Relaxed structures from a DFT study of gaseous SiF3(SMe); name: trifluoro(methanethiolato)silane

They can include metastable forms and fragments. An ion may have rearranged or come apart. Learned potentials proposed many of the starting structures.

The neutral form of SiF3(SMe) (1 C, 3 F, 3 H, 1 S and 1 Si atoms, singlet), relaxed in ωB97X-D3(BJ):
9
pbc="F F F"
Si 0.277 -1.293 -0.533
F -0.044 -2.43 -1.578
F 0.225 -1.919 0.92
F 1.777 -0.829 -0.737
C -0.38 1.375 0.493
S -1.071 0.266 -0.781
H 0.644 1.653 0.248
H -1.004 2.267 0.491
H -0.424 0.91 1.477

The cation of SiF3(SMe) (1 C, 3 F, 3 H, 1 S and 1 Si atoms, charge +1, doublet), relaxed in ωB97X-D3(BJ):
9
pbc="F F F"
Si 0.455 -1.402 -0.449
F 0.096 -2.516 -1.462
F 0.255 -1.798 1.042
F 1.823 -0.711 -0.716
C -0.485 1.389 0.416
S -1.04 0.204 -0.793
H 0.553 1.658 0.19
H -1.14 2.256 0.365
H -0.517 0.92 1.407

The anion of SiF3(SMe) (1 C, 3 F, 3 H, 1 S and 1 Si atoms, charge -1, doublet), relaxed in ωB97X-D3(BJ):
9
pbc="F F F"
Si 0.669 -1.626 -0.683
F -0.406 -0.58 -1.296
F 1.674 -1.802 -1.94
F -0.167 -3.011 -0.764
C -0.809 2.044 0.906
S 1.478 -1.157 1.069
H -0.903 2.812 1.664
H -0.141 1.202 1.045
H -1.395 2.116 -0.001
